Relaxed structures from a DFT study of the etch step (*Ge)2GeCl2 + Cl(g) → (*Ge)GeCl3 + *Ge• (Cl• breaking the Ge-Ge back bond; once the site has reacted with 1 Cl2) on Ge(100)-(2×1), with one Cl on each dimer atom

They can include metastable forms and reference structures, such as a clean host or a free molecule. Learned potentials proposed many of the starting structures, and made any amorphous part.

A slab (Cl11Ge56H16, net moment 1 μB), relaxed in r2SCAN+rVV10 with the first 32 atoms held:
83
Lattice="11.3135 0 0 0 11.3135 0 0 0 27.5" pbc="T T F"
H 3.676 0.848 6.005
H 9.331 0.846 6
H 4.809 1.98 6.005
H 10.467 1.982 6
H 0.846 3.674 6
H 6.505 3.676 6.005
H 1.982 4.811 6
H 7.637 4.809 6.005
H 3.674 6.503 6
H 9.333 6.505 6.005
H 4.811 7.639 6
H 10.465 7.637 6.005
H 0.848 9.333 6.005
H 6.503 9.331 6
H 1.98 10.465 6.005
H 7.639 10.467 6
Ge 2.828 0 6.937
Ge 8.485 0 6.937
Ge 0 2.828 6.937
Ge 5.657 2.828 6.937
Ge 2.828 5.657 6.937
Ge 8.485 5.657 6.937
Ge 0 8.485 6.937
Ge 5.657 8.485 6.937
Ge 1.414 1.414 8.351
Ge 7.071 1.414 8.351
Ge 4.243 4.243 8.351
Ge 9.899 4.243 8.351
Ge 1.414 7.071 8.351
Ge 7.071 7.071 8.351
Ge 4.243 9.899 8.351
Ge 9.899 9.899 8.351
Ge 5.659 0.018 9.773
Ge 11.298 0.008 9.755
Ge 2.838 2.843 9.754
Ge 8.494 2.806 9.753
Ge 0.025 5.638 9.758
Ge 5.619 5.681 9.762
Ge 2.848 8.448 9.752
Ge 8.47 8.501 9.754
Ge 7.057 4.245 11.087
Ge 9.905 7.07 11.1
Ge 1.414 9.871 11.082
Ge 9.898 1.414 11.219
Ge 4.248 1.462 11.175
Ge 1.47 4.254 11.211
Ge 7.063 9.908 11.204
Ge 4.216 7.055 11.265
Ge 8.465 5.64 12.45
Ge 0.015 8.463 12.489
Ge 2.82 11.278 12.461
Ge 0.074 2.811 12.6
Ge 5.687 2.91 12.591
Ge 5.66 8.484 12.65
Ge 8.477 11.305 12.659
Ge 2.799 5.653 12.777
Ge 9.963 4.322 13.857
Ge 1.408 1.27 13.972
Ge 6.998 1.43 14.013
Ge 7.048 6.953 13.952
Ge 9.918 9.812 13.968
Ge 4.187 9.924 13.987
Ge 1.322 7.122 14.116
Ge 4.218 4.155 14.182
Ge 8.49 2.963 15.181
Ge 8.895 7.962 15.183
Ge 5.128 0.467 15.27
Ge 3.25 2.138 15.27
Ge 10.667 6.202 15.27
Ge 2.303 9.043 15.273
Ge 0.461 10.722 15.266
Cl 7.528 4.633 16.218
Ge 4.579 5.237 16.396
Cl 5.468 7.199 16.611
Cl 9.524 1.927 16.734
Cl 2.472 5.588 16.741
Cl 8.482 8.581 17.201
Cl 2.483 2.18 17.282
Cl 5.717 11.304 17.28
Cl 10.747 5.648 17.351
Cl 2.758 8.902 17.367
Cl 0.057 10.846 17.374
Cl 5.083 4.145 18.168

A slab (Cl11Ge56H16, net moment 1 μB), relaxed in r2SCAN+rVV10 with the first 32 atoms held:
83
Lattice="11.3135 0 0 0 11.3135 0 0 0 27.5" pbc="T T F"
H 3.676 0.848 6.005
H 9.331 0.846 6
H 4.809 1.98 6.005
H 10.467 1.982 6
H 0.846 3.674 6
H 6.505 3.676 6.005
H 1.982 4.811 6
H 7.637 4.809 6.005
H 3.674 6.503 6
H 9.333 6.505 6.005
H 4.811 7.639 6
H 10.465 7.637 6.005
H 0.848 9.333 6.005
H 6.503 9.331 6
H 1.98 10.465 6.005
H 7.639 10.467 6
Ge 2.828 0 6.937
Ge 8.485 0 6.937
Ge 0 2.828 6.937
Ge 5.657 2.828 6.937
Ge 2.828 5.657 6.937
Ge 8.485 5.657 6.937
Ge 0 8.485 6.937
Ge 5.657 8.485 6.937
Ge 1.414 1.414 8.351
Ge 7.071 1.414 8.351
Ge 4.243 4.243 8.351
Ge 9.899 4.243 8.351
Ge 1.414 7.071 8.351
Ge 7.071 7.071 8.351
Ge 4.243 9.899 8.351
Ge 9.899 9.899 8.351
Ge 2.837 2.827 9.742
Ge 5.67 0.001 9.785
Ge 11.3 0.011 9.755
Ge 8.503 2.799 9.762
Ge 0.004 5.645 9.751
Ge 5.633 5.685 9.752
Ge 2.851 8.466 9.763
Ge 8.458 8.507 9.752
Ge 7.054 4.24 11.081
Ge 9.876 7.076 11.099
Ge 1.419 9.902 11.1
Ge 4.252 1.447 11.165
Ge 9.895 1.387 11.24
Ge 1.428 4.222 11.162
Ge 7.067 9.887 11.245
Ge 4.263 7.084 11.25
Ge 8.477 5.611 12.461
Ge 11.274 8.512 12.46
Ge 2.857 11.28 12.502
Ge 0.078 2.783 12.613
Ge 5.634 2.946 12.56
Ge 2.789 5.649 12.615
Ge 5.703 8.461 12.743
Ge 8.468 11.299 12.713
Ge 9.98 4.31 13.857
Ge 1.348 7.129 13.911
Ge 1.483 1.32 14.013
Ge 6.966 1.488 13.998
Ge 4.218 4.321 14.098
Ge 7.212 6.953 14.065
Ge 9.96 9.841 14.067
Ge 4.209 9.932 14.076
Ge 8.537 2.919 15.193
Ge 10.872 6.126 15.225
Ge 2.279 8.938 15.231
Ge 5.12 0.555 15.309
Ge 3.317 2.335 15.285
Ge 9.097 7.907 15.312
Ge 0.571 10.74 15.299
Ge 5.544 5.887 15.59
Cl 5.32 8.006 16.279
Cl 9.68 1.6 16.436
Cl 7.769 4.312 16.687
Cl 0.105 5.366 17.151
Cl 5.688 0.133 17.337
Cl 2.509 2.493 17.294
Cl 2.304 8.203 17.254
Cl 8.689 8.359 17.369
Cl 0.39 10.926 17.44
Cl 4.838 5.081 17.471
Cl 2.459 4.098 19.544

A slab (Cl11Ge56H16), relaxed in r2SCAN+rVV10 with the first 32 atoms held:
83
Lattice="11.3135 0 0 0 11.3135 0 0 0 27.5" pbc="T T F"
H 3.676 0.848 6.005
H 9.331 0.846 6
H 4.809 1.98 6.005
H 10.467 1.982 6
H 0.846 3.674 6
H 6.505 3.676 6.005
H 1.982 4.811 6
H 7.637 4.809 6.005
H 3.674 6.503 6
H 9.333 6.505 6.005
H 4.811 7.639 6
H 10.465 7.637 6.005
H 0.848 9.333 6.005
H 6.503 9.331 6
H 1.98 10.465 6.005
H 7.639 10.467 6
Ge 2.828 0 6.937
Ge 8.485 0 6.937
Ge 0 2.828 6.937
Ge 5.657 2.828 6.937
Ge 2.828 5.657 6.937
Ge 8.485 5.657 6.937
Ge 0 8.485 6.937
Ge 5.657 8.485 6.937
Ge 1.414 1.414 8.351
Ge 7.071 1.414 8.351
Ge 4.243 4.243 8.351
Ge 9.899 4.243 8.351
Ge 1.414 7.071 8.351
Ge 7.071 7.071 8.351
Ge 4.243 9.899 8.351
Ge 9.899 9.899 8.351
Ge 11.306 0.018 9.757
Ge 2.814 2.842 9.757
Ge 8.507 2.82 9.753
Ge 5.631 5.695 9.765
Ge 11.298 5.655 9.776
Ge 2.864 8.467 9.752
Ge 8.47 8.475 9.754
Ge 5.68 11.287 9.761
Ge 4.242 1.409 11.101
Ge 7.058 4.245 11.088
Ge 1.442 9.901 11.083
Ge 9.9 1.418 11.219
Ge 1.411 4.247 11.208
Ge 9.849 7.063 11.177
Ge 7.061 9.84 11.214
Ge 4.244 7.091 11.266
Ge 5.652 2.862 12.47
Ge 0.032 8.495 12.461
Ge 2.852 11.3 12.492
Ge 8.404 5.614 12.587
Ge 8.5 11.245 12.602
Ge 0.012 2.838 12.666
Ge 2.84 5.639 12.674
Ge 5.652 8.508 12.774
Ge 6.978 1.353 13.853
Ge 1.509 1.399 13.972
Ge 4.41 4.314 14.012
Ge 9.882 4.313 14.02
Ge 1.384 7.12 13.982
Ge 10.042 9.91 13.97
Ge 4.191 9.988 14.116
Ge 7.129 7.062 14.175
Ge 3.368 2.438 15.187
Ge 8.354 2.807 15.177
Ge 5.107 0.643 15.277
Ge 10.84 6.189 15.277
Ge 9.161 8.064 15.266
Ge 2.272 8.999 15.269
Ge 0.6 10.847 15.277
Cl 6.725 3.735 16.293
Ge 6.097 6.703 16.419
Cl 9.433 1.716 16.664
Cl 5.729 8.81 16.74
Cl 4.175 5.786 16.778
Cl 2.705 2.806 17.202
Cl 0.007 5.593 17.284
Cl 9.139 8.877 17.262
Cl 5.66 0.535 17.357
Cl 2.419 8.521 17.356
Cl 0.498 11.231 17.391
Cl 7.303 6.24 18.128

A slab (Cl11Ge56H16, net moment 1 μB), relaxed in r2SCAN+rVV10 with the first 32 atoms held:
83
Lattice="11.3135 0 0 0 11.3135 0 0 0 27.5" pbc="T T F"
H 3.676 0.848 6.005
H 9.331 0.846 6
H 4.809 1.98 6.005
H 10.467 1.982 6
H 0.846 3.674 6
H 6.505 3.676 6.005
H 1.982 4.81 6
H 7.637 4.809 6.005
H 3.674 6.503 6
H 9.333 6.505 6.005
H 4.81 7.639 6
H 10.465 7.637 6.005
H 0.848 9.333 6.005
H 6.503 9.331 6
H 1.98 10.465 6.005
H 7.639 10.467 6
Ge 2.828 0 6.937
Ge 8.485 0 6.937
Ge 0 2.828 6.937
Ge 5.657 2.828 6.937
Ge 2.828 5.657 6.937
Ge 8.485 5.657 6.937
Ge 0 8.485 6.937
Ge 5.657 8.485 6.937
Ge 1.414 1.414 8.351
Ge 7.071 1.414 8.351
Ge 4.243 4.243 8.351
Ge 9.899 4.243 8.351
Ge 1.414 7.071 8.351
Ge 7.071 7.071 8.351
Ge 4.243 9.899 8.351
Ge 9.899 9.899 8.351
Ge 11.306 0.016 9.755
Ge 2.813 2.843 9.755
Ge 8.508 2.819 9.753
Ge 5.633 5.694 9.763
Ge 11.296 5.655 9.773
Ge 2.866 8.465 9.752
Ge 8.47 8.475 9.754
Ge 5.677 11.289 9.759
Ge 4.244 1.409 11.101
Ge 7.067 4.255 11.087
Ge 1.443 9.899 11.082
Ge 9.899 1.415 11.219
Ge 1.406 4.251 11.204
Ge 9.852 7.065 11.176
Ge 7.06 9.844 11.211
Ge 4.257 7.096 11.265
Ge 5.674 2.849 12.453
Ge 0.037 8.493 12.461
Ge 2.851 11.298 12.488
Ge 8.403 5.626 12.59
Ge 8.502 11.239 12.6
Ge 0.009 2.836 12.659
Ge 2.829 5.653 12.65
Ge 5.659 8.514 12.776
Ge 6.993 1.35 13.859
Ge 1.503 1.396 13.968
Ge 4.365 4.271 13.957
Ge 9.883 4.316 14.013
Ge 1.391 7.128 13.987
Ge 10.045 9.906 13.97
Ge 4.191 9.991 14.115
Ge 7.157 7.095 14.18
Ge 3.354 2.42 15.182
Ge 8.35 2.825 15.184
Ge 5.112 0.646 15.27
Ge 10.848 6.186 15.269
Ge 9.176 8.063 15.267
Ge 2.271 9.011 15.275
Ge 0.592 10.854 15.265
Cl 6.674 3.785 16.212
Ge 6.077 6.733 16.392
Cl 4.113 5.845 16.605
Cl 9.383 1.803 16.747
Cl 5.725 8.839 16.74
Cl 2.73 2.826 17.2
Cl 0.012 5.596 17.278
Cl 9.132 8.832 17.277
Cl 5.666 0.563 17.35
Cl 2.412 8.559 17.369
Cl 0.462 11.258 17.372
Cl 7.172 6.226 18.161

A slab (Cl11Ge56H16, net moment 1 μB), relaxed in r2SCAN+rVV10 with the first 32 atoms held:
83
Lattice="11.3135 0 0 0 11.3135 0 0 0 27.5" pbc="T T F"
H 3.676 0.848 6.005
H 9.331 0.846 6
H 4.809 1.98 6.005
H 10.467 1.982 6
H 0.846 3.674 6
H 6.505 3.676 6.005
H 1.982 4.811 6
H 7.637 4.809 6.005
H 3.674 6.503 6
H 9.333 6.505 6.005
H 4.811 7.639 6
H 10.465 7.637 6.005
H 0.848 9.333 6.005
H 6.503 9.331 6
H 1.98 10.465 6.005
H 7.639 10.467 6
Ge 2.828 0 6.937
Ge 8.485 0 6.937
Ge 0 2.828 6.937
Ge 5.657 2.828 6.937
Ge 2.828 5.657 6.937
Ge 8.485 5.657 6.937
Ge 0 8.485 6.937
Ge 5.657 8.485 6.937
Ge 1.414 1.414 8.351
Ge 7.071 1.414 8.351
Ge 4.243 4.243 8.351
Ge 9.899 4.243 8.351
Ge 1.414 7.071 8.351
Ge 7.071 7.071 8.351
Ge 4.243 9.899 8.351
Ge 9.899 9.899 8.351
Ge 11.306 0.016 9.755
Ge 2.813 2.842 9.755
Ge 8.508 2.82 9.753
Ge 5.633 5.694 9.762
Ge 11.296 5.655 9.774
Ge 2.866 8.466 9.753
Ge 8.47 8.476 9.754
Ge 5.677 11.288 9.758
Ge 4.243 1.408 11.1
Ge 7.068 4.255 11.088
Ge 1.443 9.899 11.082
Ge 9.899 1.415 11.219
Ge 1.406 4.25 11.205
Ge 9.851 7.065 11.176
Ge 7.06 9.844 11.211
Ge 4.258 7.097 11.265
Ge 5.673 2.847 12.452
Ge 0.036 8.493 12.461
Ge 2.851 11.298 12.489
Ge 8.403 5.627 12.591
Ge 8.502 11.239 12.6
Ge 0.008 2.836 12.659
Ge 2.829 5.654 12.65
Ge 5.66 8.514 12.777
Ge 6.992 1.35 13.858
Ge 1.502 1.395 13.969
Ge 4.361 4.266 13.953
Ge 9.883 4.316 14.014
Ge 1.39 7.127 13.988
Ge 10.044 9.905 13.971
Ge 4.191 9.992 14.116
Ge 7.157 7.095 14.182
Ge 3.353 2.418 15.183
Ge 8.351 2.824 15.182
Ge 5.112 0.646 15.271
Ge 10.847 6.186 15.271
Ge 9.175 8.064 15.269
Ge 2.27 9.011 15.274
Ge 0.591 10.853 15.266
Cl 6.676 3.785 16.213
Ge 6.078 6.734 16.397
Cl 4.116 5.845 16.617
Cl 9.384 1.795 16.74
Cl 5.727 8.84 16.743
Cl 2.733 2.83 17.202
Cl 0.009 5.597 17.281
Cl 9.133 8.834 17.281
Cl 5.666 0.563 17.351
Cl 2.41 8.556 17.368
Cl 0.466 11.258 17.374
Cl 7.178 6.227 18.163

A slab (Cl11Ge56H16), relaxed in r2SCAN+rVV10 with the first 32 atoms held:
83
Lattice="11.3135 0 0 0 11.3135 0 0 0 27.5" pbc="T T F"
H 3.676 0.848 6.005
H 9.331 0.846 6
H 4.809 1.98 6.005
H 10.467 1.982 6
H 0.846 3.674 6
H 6.505 3.676 6.005
H 1.982 4.811 6
H 7.637 4.809 6.005
H 3.674 6.503 6
H 9.333 6.505 6.005
H 4.811 7.639 6
H 10.465 7.637 6.005
H 0.848 9.333 6.005
H 6.503 9.331 6
H 1.98 10.465 6.005
H 7.639 10.467 6
Ge 2.828 0 6.937
Ge 8.485 0 6.937
Ge 0 2.828 6.937
Ge 5.657 2.828 6.937
Ge 2.828 5.657 6.937
Ge 8.485 5.657 6.937
Ge 0 8.485 6.937
Ge 5.657 8.485 6.937
Ge 1.414 1.414 8.351
Ge 7.071 1.414 8.351
Ge 4.243 4.243 8.351
Ge 9.899 4.243 8.351
Ge 1.414 7.071 8.351
Ge 7.071 7.071 8.351
Ge 4.243 9.899 8.351
Ge 9.899 9.899 8.351
Ge 5.659 0.016 9.776
Ge 11.296 0.007 9.757
Ge 2.839 2.843 9.754
Ge 8.493 2.806 9.753
Ge 0.026 5.634 9.761
Ge 5.618 5.683 9.765
Ge 2.846 8.45 9.752
Ge 8.471 8.5 9.757
Ge 7.069 4.256 11.088
Ge 9.905 7.071 11.101
Ge 1.413 9.871 11.083
Ge 9.896 1.413 11.219
Ge 4.251 1.464 11.176
Ge 1.473 4.252 11.214
Ge 7.066 9.902 11.208
Ge 4.222 7.069 11.266
Ge 8.451 5.661 12.47
Ge 0.013 8.462 12.492
Ge 2.818 11.281 12.461
Ge 0.069 2.813 12.602
Ge 5.699 2.909 12.587
Ge 5.673 8.473 12.674
Ge 8.476 11.301 12.666
Ge 2.805 5.661 12.773
Ge 9.96 4.335 13.853
Ge 1.404 1.272 13.97
Ge 7 1.431 14.02
Ge 7 6.903 14.012
Ge 9.915 9.805 13.973
Ge 4.193 9.929 13.983
Ge 1.325 7.122 14.116
Ge 4.251 4.184 14.174
Ge 8.506 2.959 15.177
Ge 8.877 7.945 15.187
Ge 5.125 0.473 15.277
Ge 3.25 2.152 15.266
Ge 10.67 6.205 15.277
Ge 2.314 9.042 15.269
Ge 0.467 10.713 15.277
Cl 7.577 4.588 16.293
Ge 4.61 5.217 16.417
Cl 9.596 1.88 16.665
Cl 2.503 5.585 16.739
Cl 5.527 7.14 16.771
Cl 8.508 8.608 17.202
Cl 2.439 2.176 17.262
Cl 5.721 11.306 17.284
Cl 10.778 5.652 17.356
Cl 2.792 8.894 17.357
Cl 0.083 10.816 17.391
Cl 5.074 4.016 18.129

A slab (Cl11Ge56H16, net moment 1 μB), relaxed in r2SCAN+rVV10 with the first 32 atoms held:
83
Lattice="11.3135 0 0 0 11.3135 0 0 0 27.5" pbc="T T F"
H 3.676 0.848 6.005
H 9.331 0.846 6
H 4.809 1.98 6.005
H 10.467 1.982 6
H 0.846 3.674 6
H 6.505 3.676 6.005
H 1.982 4.811 6
H 7.637 4.809 6.005
H 3.674 6.503 6
H 9.333 6.505 6.005
H 4.811 7.639 6
H 10.465 7.637 6.005
H 0.848 9.333 6.005
H 6.503 9.331 6
H 1.98 10.465 6.005
H 7.639 10.467 6
Ge 2.828 0 6.937
Ge 8.485 0 6.937
Ge 0 2.828 6.937
Ge 5.657 2.828 6.937
Ge 2.828 5.657 6.937
Ge 8.485 5.657 6.937
Ge 0 8.485 6.937
Ge 5.657 8.485 6.937
Ge 1.414 1.414 8.351
Ge 7.071 1.414 8.351
Ge 4.243 4.243 8.351
Ge 9.899 4.243 8.351
Ge 1.414 7.071 8.351
Ge 7.071 7.071 8.351
Ge 4.243 9.899 8.351
Ge 9.899 9.899 8.351
Ge 5.659 0.019 9.773
Ge 11.298 0.008 9.755
Ge 2.838 2.844 9.754
Ge 8.494 2.806 9.753
Ge 0.025 5.638 9.758
Ge 5.619 5.681 9.762
Ge 2.848 8.448 9.752
Ge 8.47 8.501 9.754
Ge 7.058 4.245 11.087
Ge 9.905 7.07 11.1
Ge 1.414 9.871 11.082
Ge 9.899 1.414 11.219
Ge 4.248 1.462 11.176
Ge 1.47 4.254 11.211
Ge 7.062 9.908 11.204
Ge 4.216 7.056 11.265
Ge 8.466 5.639 12.45
Ge 0.015 8.463 12.489
Ge 2.821 11.278 12.461
Ge 0.074 2.812 12.6
Ge 5.687 2.911 12.591
Ge 5.659 8.485 12.649
Ge 8.477 11.305 12.659
Ge 2.8 5.654 12.777
Ge 9.964 4.322 13.858
Ge 1.408 1.27 13.972
Ge 6.999 1.43 14.013
Ge 7.049 6.953 13.951
Ge 9.918 9.812 13.968
Ge 4.186 9.924 13.987
Ge 1.322 7.123 14.116
Ge 4.218 4.155 14.183
Ge 8.489 2.963 15.181
Ge 8.895 7.962 15.182
Ge 5.128 0.466 15.27
Ge 3.251 2.138 15.27
Ge 10.667 6.202 15.271
Ge 2.302 9.044 15.273
Ge 0.46 10.723 15.266
Cl 7.526 4.633 16.216
Ge 4.578 5.238 16.397
Cl 5.465 7.203 16.608
Cl 9.521 1.929 16.737
Cl 2.471 5.586 16.741
Cl 8.482 8.582 17.2
Cl 2.487 2.181 17.283
Cl 5.717 11.305 17.28
Cl 10.746 5.648 17.351
Cl 2.757 8.904 17.368
Cl 0.055 10.847 17.374
Cl 5.085 4.151 18.171

A slab (Cl11Ge56H16, net moment 1 μB), relaxed in r2SCAN+rVV10 with the first 32 atoms held:
83
Lattice="11.3135 0 0 0 11.3135 0 0 0 27.5" pbc="T T F"
H 3.676 0.848 6.005
H 9.331 0.846 6
H 4.809 1.98 6.005
H 10.467 1.982 6
H 0.846 3.674 6
H 6.505 3.676 6.005
H 1.982 4.811 6
H 7.637 4.809 6.005
H 3.674 6.503 6
H 9.333 6.505 6.005
H 4.811 7.639 6
H 10.465 7.637 6.005
H 0.848 9.333 6.005
H 6.503 9.331 6
H 1.98 10.465 6.005
H 7.639 10.467 6
Ge 2.828 0 6.937
Ge 8.485 0 6.937
Ge 0 2.828 6.937
Ge 5.657 2.828 6.937
Ge 2.828 5.657 6.937
Ge 8.485 5.657 6.937
Ge 0 8.485 6.937
Ge 5.657 8.485 6.937
Ge 1.414 1.414 8.351
Ge 7.071 1.414 8.351
Ge 4.243 4.243 8.351
Ge 9.899 4.243 8.351
Ge 1.414 7.071 8.351
Ge 7.071 7.071 8.351
Ge 4.243 9.899 8.351
Ge 9.899 9.899 8.351
Ge 11.306 0.015 9.755
Ge 2.812 2.843 9.754
Ge 8.508 2.819 9.752
Ge 5.633 5.695 9.761
Ge 11.296 5.655 9.774
Ge 2.865 8.466 9.753
Ge 8.47 8.476 9.754
Ge 5.677 11.288 9.759
Ge 4.24 1.407 11.099
Ge 7.067 4.254 11.085
Ge 1.441 9.898 11.083
Ge 9.899 1.413 11.219
Ge 1.406 4.25 11.204
Ge 9.851 7.066 11.176
Ge 7.061 9.843 11.213
Ge 4.258 7.097 11.265
Ge 5.67 2.848 12.447
Ge 0.034 8.494 12.463
Ge 2.849 11.298 12.49
Ge 8.402 5.625 12.588
Ge 8.502 11.24 12.604
Ge 0.009 2.835 12.658
Ge 2.83 5.654 12.65
Ge 5.66 8.513 12.778
Ge 6.989 1.355 13.854
Ge 1.502 1.396 13.971
Ge 4.365 4.269 13.953
Ge 9.884 4.315 14.007
Ge 1.392 7.128 13.986
Ge 10.044 9.907 13.977
Ge 4.191 9.992 14.116
Ge 7.161 7.093 14.182
Ge 3.355 2.421 15.183
Ge 8.351 2.826 15.175
Ge 5.112 0.649 15.269
Ge 10.85 6.182 15.265
Ge 9.178 8.058 15.269
Ge 2.272 9.011 15.276
Ge 0.593 10.853 15.271
Cl 6.701 3.793 16.234
Ge 6.067 6.738 16.394
Cl 4.095 5.853 16.564
Cl 9.395 1.773 16.711
Cl 5.721 8.848 16.727
Cl 2.735 2.828 17.203
Cl 5.671 0.569 17.348
Cl 0.008 5.586 17.274
Cl 9.126 8.796 17.291
Cl 2.412 8.554 17.37
Cl 0.463 11.249 17.381
Cl 7.098 6.235 18.202
